Computed properties of Cu2CaCl4 (P-42m)

Cu2CaCl4 was derived from Cu2ZnI4 (P-42m; itself a constructed crystal) by replacing I by Cl, then replacing Zn by Ca.

r2SCAN: meta-GGA DFT (our DFT code), gave the structure
HSE06: hybrid DFT (VASP), at the r2SCAN geometry
PBEsol: plane-wave DFT (our DFT code), relaxed for itself
PET-OMAD-S: machine-learned potential, relaxed for itself

Computing times, on virtual CPUs of a shared AMD EPYC server
Method | k-points | One run
r2SCAN (our DFT code) | 5×5×5 | 39 s on 1 CPU
PBEsol (our DFT code) | 5×5×5 | 20 s on 1 CPU
r2SCAN+D3(BJ) (our DFT code) | 5×5×5 | 18 s on 1 CPU
MS-B86bl (VASP) | 5×5×5 | not given
PBEsol0 (our DFT code) | 3×3×3 | 52 s on 1 CPU
HSE06 (VASP) | 3×3×3 | not given
PET-OMAD-S | n/a | under 1 s on 1 CPU
One run is the wall time to compute the 7-atom cell from scratch, at fixed geometry with those k-points, plus any analysis of its bands, orbitals and charges, which differs between methods.

The crystal is tetragonal (P-42m). Its primitive cell in fractional coordinates:
a, b, c = 5.417, 5.417, 5.93 Å; α, β, γ = 90°, 90°, 90°
Cu 0 0.5 0
Cu 0.5 0 0
Ca 0.5 0.5 0.5
Cl 0.7657 0.2343 0.2212
Cl 0.2343 0.2343 0.7788
Cl 0.2343 0.7657 0.2212
Cl 0.7657 0.7657 0.7788

Ca has 4 Cl at 2.62 Å; Cu has 4 Cl at 2.32 Å.

At 0 K, r2SCAN finds no imaginary vibration at the zone centre, though PBEsol finds almost no stiffness against one strain.

Property | Method and value
Band gap (eV) | r2SCAN gives 2.01, HSE06 gives 3.39, PBEsol gives 1.68
Formation energy (eV/atom) | r2SCAN gives −1.392, PBEsol gives −1.211, PET-OMAD-S gives −1.199
Volume per atom (Å³) | r2SCAN gives 24.86, PBEsol gives 24.03, PET-OMAD-S gives 23.98
Mean static permittivity | r2SCAN gives 6.5, PBEsol gives 6.7
Harmonic-mean electron mass (m_e) | r2SCAN gives 0.395, PBEsol gives 0.374
Mean electronic permittivity | r2SCAN gives 3.30, PBEsol gives 3.69
Highest TO phonon at Γ (cm⁻¹) | r2SCAN gives 279, PBEsol gives 274, PET-OMAD-S gives 271

In r2SCAN the gap is nearly direct; the valence edge is mainly Cu d and Cl p; the conduction edge is mainly Cu s, Ca s and Cl s.